Relaxed surfaces of Nb8Fe (Fmmm)

Miller indices refer to the conventional cell with roughly a = 4.6 Å, b = 9.9 Å, c = 13.8 Å. A slab's termination, or an adsorbate's site, needn't be the most stable one. Unless it was free, the lattice is the bulk crystal's, which may come from another functional.

A (001) slab (2 Fe and 16 Nb atoms), relaxed in r2SCAN with the first 6 atoms held:
18
Lattice="4.5817 0 0 2.2908 4.9009 0 0 0 26.2563" pbc="T T F"
Nb 0 0 11.995
Nb 2.291 1.597 12.016
Nb 4.582 3.304 12.016
Fe 2.291 0 14.24
Nb 4.582 1.562 14.24
Nb 2.291 3.339 14.24
Nb 2.291 1.517 7.425
Nb 4.582 3.384 7.425
Fe 0 0 7.664
Nb 2.291 0 9.631
Nb 4.582 1.612 9.587
Nb 2.291 3.289 9.587
Nb 0 0 16.523
Nb 2.291 1.601 16.467
Nb 4.582 3.3 16.467
Nb 2.291 0 18.824
Nb 4.582 1.629 18.753
Nb 2.291 3.272 18.753

A (001) slab (2 Fe and 16 Nb atoms), relaxed in r2SCAN:
18
Lattice="4.5817 0 0 2.2908 4.9009 0 0 0 26.1206" pbc="T T F"
Nb 0 0 7.393
Nb 2.291 1.581 7.503
Nb 4.582 3.32 7.503
Fe 2.291 0 9.595
Nb 4.582 1.554 9.618
Nb 2.291 3.347 9.618
Nb 0 0 11.881
Nb 2.291 1.604 11.873
Nb 4.582 3.297 11.873
Nb 2.291 0 14.239
Nb 4.582 1.604 14.248
Nb 2.291 3.297 14.248
Fe 0 0 16.526
Nb 2.291 1.554 16.502
Nb 4.582 3.347 16.502
Nb 4.582 1.581 18.618
Nb 2.291 3.32 18.618
Nb 2.291 0 18.728

A (100) slab (5 Fe and 40 Nb atoms), relaxed in r2SCAN:
45
Lattice="8.4226 0 0 2.7191 7.9716 0 0 0 23.9434" pbc="T T F"
Nb 3.781 2.706 7.379
Nb 6.494 2.696 7.436
Nb 4.648 5.276 7.436
Nb 7.36 5.266 7.379
Nb 2.747 0.017 7.464
Nb 0.903 2.594 7.464
Nb 10.239 5.378 7.464
Nb 8.395 7.955 7.464
Fe 0 0 7.773
Fe 5.571 3.986 9.626
Nb 7.508 1.279 9.682
Nb 1.889 1.352 9.67
Nb 4.698 1.384 9.665
Nb 2.827 3.999 9.665
Nb 8.315 3.972 9.665
Nb 6.444 6.587 9.665
Nb 9.252 6.62 9.67
Nb 3.634 6.693 9.682
Fe 0 0 11.972
Nb 2.741 0.005 11.972
Nb 0.889 2.593 11.972
Nb 3.754 2.686 11.972
Nb 6.483 2.711 11.972
Nb 4.659 5.261 11.972
Nb 7.388 5.286 11.972
Nb 10.252 5.379 11.972
Nb 8.4 7.967 11.972
Nb 7.508 1.279 14.261
Nb 1.889 1.352 14.274
Nb 4.698 1.384 14.279
Nb 2.827 3.999 14.279
Fe 5.571 3.986 14.317
Nb 8.315 3.972 14.279
Nb 6.444 6.587 14.279
Nb 9.252 6.62 14.274
Nb 3.634 6.693 14.261
Fe 0 0 16.17
Nb 2.747 0.017 16.479
Nb 0.903 2.594 16.479
Nb 6.494 2.696 16.507
Nb 4.648 5.276 16.507
Nb 10.239 5.378 16.479
Nb 8.395 7.955 16.479
Nb 3.781 2.706 16.564
Nb 7.36 5.266 16.564

A (133) slab (5 Fe and 40 Nb atoms), relaxed in r2SCAN:
45
Lattice="8.4226 0 0 2.8518 7.9447 0 0 0 24.0859" pbc="T T F"
Nb 1.924 1.346 7.471
Nb 4.839 1.278 7.527
Nb 7.599 1.413 7.457
Nb 2.867 4.041 7.524
Nb 5.854 3.974 7.508
Nb 6.746 6.61 7.466
Nb 9.45 6.626 7.53
Nb 3.904 6.689 7.466
Fe 8.459 3.959 7.823
Nb 0.034 0.032 9.714
Nb 2.971 0.024 9.724
Fe 5.704 0.02 9.692
Nb 1.013 2.696 9.712
Nb 3.856 2.665 9.723
Nb 1.996 5.345 9.716
Nb 7.638 5.345 9.702
Nb 6.581 2.614 9.791
Nb 4.834 5.294 9.764
Nb 7.531 1.346 12.026
Nb 4.783 1.389 12.016
Nb 2.977 4 12.04
Fe 5.704 3.999 12.043
Nb 8.43 3.999 12.046
Nb 9.439 6.679 11.991
Nb 1.968 1.32 12.095
Nb 6.624 6.609 12.07
Nb 3.876 6.653 12.06
Nb 6.573 2.704 14.322
Nb 4.826 5.384 14.294
Nb 0.099 0.022 14.372
Fe 2.852 0.034 14.394
Nb 5.584 0.03 14.362
Nb 0.989 2.653 14.37
Nb 3.769 2.654 14.384
Nb 1.971 5.303 14.373
Nb 7.551 5.334 14.363
Fe 2.948 4.04 16.262
Nb 7.503 1.31 16.62
Nb 1.957 1.373 16.556
Nb 4.661 1.388 16.62
Nb 5.553 4.025 16.578
Nb 8.54 3.958 16.562
Nb 3.808 6.585 16.629
Nb 6.568 6.72 16.559
Nb 9.483 6.652 16.615

A (011) slab (3 Fe and 24 Nb atoms), relaxed in r2SCAN with the first 9 atoms held:
27
Lattice="4.5817 0 0 0 8.4226 0 0 0 25.4719" pbc="T T F"
Nb 2.291 2.833 11.376
Fe 2.291 5.571 11.381
Nb 2.291 8.309 11.386
Nb 0 3.745 12.687
Nb 0 6.48 12.652
Nb 0 0.879 12.774
Nb 2.291 4.692 13.974
Nb 2.291 1.826 14.06
Nb 2.291 7.514 14.096
Nb 0 8.325 7.53
Nb 0 5.33 7.55
Fe 0 2.769 7.86
Nb 2.291 3.641 8.635
Nb 2.291 0.865 8.659
Nb 2.291 6.46 8.74
Nb 0 1.818 10.006
Nb 0 7.405 10.032
Nb 0 4.669 10.106
Fe 0 8.32 15.204
Nb 0 5.673 15.388
Nb 0 2.711 15.461
Nb 2.291 1.04 16.747
Nb 2.291 3.769 16.748
Nb 2.291 6.622 16.701
Nb 0 8.059 17.501
Nb 0 4.818 17.977
Nb 0 2.485 18.271

A (010) slab (3 Fe and 24 Nb atoms), relaxed in r2SCAN:
27
Lattice="4.5817 0 0 2.2908 6.8499 0 0 0 27.7763" pbc="T T F"
Nb 2.291 0 7.324
Nb 4.582 1.699 7.499
Nb 2.291 5.151 7.499
Nb 2.291 2.23 8.944
Nb 4.582 4.62 8.944
Fe 0 0 9.152
Nb 2.291 0 10.529
Nb 4.582 2.275 10.583
Nb 2.291 4.575 10.583
Nb 0 0 12.339
Nb 2.291 2.217 12.286
Nb 4.582 4.633 12.286
Fe 2.291 0 13.888
Nb 4.582 2.254 13.888
Nb 2.291 4.596 13.888
Nb 0 0 15.437
Nb 2.291 2.217 15.49
Nb 4.582 4.633 15.49
Nb 2.291 0 17.247
Nb 4.582 2.275 17.194
Nb 2.291 4.575 17.194
Fe 0 0 18.624
Nb 2.291 2.23 18.832
Nb 4.582 4.62 18.832
Nb 4.582 1.699 20.277
Nb 2.291 5.151 20.277
Nb 2.291 0 20.453

A (111) slab (3 Fe and 24 Nb atoms), relaxed in r2SCAN with the first 9 atoms held:
27
Lattice="5.4099 0 0 0.9701 7.1574 0 0 0 25.4075" pbc="T T F"
Nb 4.965 0.794 11.423
Nb 3.387 3.135 11.362
Nb 1.94 5.61 11.405
Nb 2.385 0.41 12.69
Nb 0.97 2.751 12.708
Nb 4.933 5.225 12.751
Fe 0 0 14.043
Nb 3.963 2.324 14.04
Nb 2.417 4.833 14.045
Nb 4.222 6.384 7.34
Nb 5.413 4.325 7.497
Nb 1.619 1.676 7.859
Nb 4.401 1.582 8.692
Nb 2.891 3.959 8.691
Nb 1.515 6.403 8.724
Nb 4.366 6.041 10.042
Nb 5.879 3.582 10.06
Fe 1.918 1.225 10.166
Nb 1.449 1.955 15.39
Nb 5.435 4.381 15.369
Nb 3.974 6.786 15.378
Nb 3.001 4.031 16.74
Nb 1.412 6.372 16.709
Nb 4.425 1.604 16.754
Fe 4.366 6.057 17.539
Nb 1.98 1.126 17.905
Nb 5.833 3.754 17.871

A (012) slab (4 Fe and 32 Nb atoms), relaxed in r2SCAN:
36
Lattice="4.5817 0 0 2.2908 11.9582 0 0 0 25.1359" pbc="T T F"
Nb 4.583 2.672 7.677
Nb 2.292 6.924 7.742
Nb 4.583 10.287 7.749
Nb 2.291 4.002 8.346
Nb 2.292 11.923 8.428
Fe 4.582 7.993 8.652
Nb 2.291 1.305 9.178
Nb 4.582 5.338 9.156
Nb 2.291 9.316 9.223
Nb 2.291 6.654 10.244
Nb 4.582 2.592 10.288
Nb 4.583 10.694 10.304
Fe 4.582 0.017 11.086
Nb 4.582 7.993 11.142
Nb 2.291 3.962 11.219
Nb 2.291 1.299 12.057
Nb 4.581 5.287 12.089
Nb 2.291 9.378 12.083
Nb 4.582 10.689 13.047
Nb 4.582 2.719 13.079
Nb 2.29 6.597 13.053
Nb 4.582 0.055 13.917
Fe 2.29 4 14.05
Nb 4.581 7.983 13.994
Nb 2.291 1.425 14.848
Nb 4.581 5.282 14.832
Nb 2.291 9.322 14.892
Nb 2.29 6.659 15.913
Nb 4.581 2.712 15.958
Nb 4.581 10.637 15.98
Fe 4.582 7.982 16.484
Nb 2.289 4.052 16.708
Nb 4.581 0.015 16.79
Nb 4.58 5.688 17.387
Nb 2.29 9.052 17.394
Nb 2.289 1.345 17.459

A (131) slab (4 Fe and 32 Nb atoms), relaxed in r2SCAN:
36
Lattice="7.2228 0 0 -2.1798 8.1547 0 0 0 24.4362" pbc="T T F"
Nb 3.389 2.072 7.597
Nb 2.714 4.693 7.562
Nb 1.81 7.35 7.654
Nb 0.608 3.347 8.241
Nb 1.37 0.486 8.337
Fe 0.019 5.919 8.665
Nb 5.798 1.586 9.137
Nb 5.052 4.357 9.098
Nb 4.325 7.015 9.105
Nb 3.577 0.065 10.058
Nb 2.812 2.75 10.078
Nb 2.093 5.488 10.066
Fe 0.703 1.226 10.832
Nb -0.754 6.694 10.861
Nb -0.05 3.848 10.953
Nb 3.668 7.869 11.745
Nb 5.083 2.385 11.796
Nb 4.368 5.097 11.808
Nb 2.854 0.793 12.628
Nb 2.14 3.506 12.641
Nb 1.375 6.177 12.691
Nb 0.05 2.043 13.483
Fe -0.703 4.665 13.605
Nb -1.426 7.352 13.575
Nb 5.13 0.403 14.37
Nb 4.411 3.141 14.358
Nb 3.646 5.826 14.378
Nb 2.171 1.534 15.338
Nb 1.425 4.305 15.299
Nb 0.718 7.03 15.331
Fe 5.024 8.126 15.771
Nb -1.37 5.405 16.1
Nb -0.608 2.544 16.195
Nb 3.834 3.819 16.839
Nb 3.233 6.695 16.782
Nb 4.509 1.197 16.875

A (101) slab (5 Fe and 40 Nb atoms), relaxed in r2SCAN:
45
Lattice="7.2228 0 0 0 9.8019 0 0 0 24.8946" pbc="T T F"
Nb 5.961 0 7.611
Nb 6.046 3.379 7.599
Nb 6.046 6.423 7.599
Nb 0.742 1.576 8.125
Nb 0.742 8.226 8.125
Fe 0.569 4.901 8.412
Nb 2.898 0 8.742
Nb 2.717 3.333 8.749
Nb 2.717 6.469 8.749
Nb 5.098 1.629 9.548
Nb 5.023 4.901 9.493
Nb 5.098 8.173 9.548
Fe 0.029 0 10.331
Nb 7.202 3.309 10.35
Nb 7.202 6.493 10.35
Nb 2.095 1.589 10.978
Nb 2.137 4.901 10.988
Nb 2.095 8.213 10.978
Nb 4.311 0 11.674
Nb 4.337 3.288 11.706
Nb 4.337 6.514 11.706
Nb 6.496 1.546 12.447
Fe 6.496 4.901 12.447
Nb 6.496 8.256 12.447
Nb 1.459 0 13.22
Nb 1.433 3.288 13.188
Nb 1.433 6.514 13.188
Nb 3.675 1.589 13.917
Nb 3.632 4.901 13.906
Nb 3.675 8.213 13.917
Nb 5.791 3.309 14.544
Nb 5.791 6.493 14.544
Fe 5.741 0 14.564
Nb 0.672 1.629 15.346
Nb 0.672 8.173 15.346
Nb 0.746 4.901 15.402
Nb 3.053 3.333 16.146
Nb 3.053 6.469 16.146
Nb 2.872 0 16.153
Fe 5.201 4.901 16.482
Nb 5.027 1.576 16.77
Nb 5.027 8.226 16.77
Nb 7.032 0 17.284
Nb 6.947 3.379 17.296
Nb 6.947 6.423 17.296
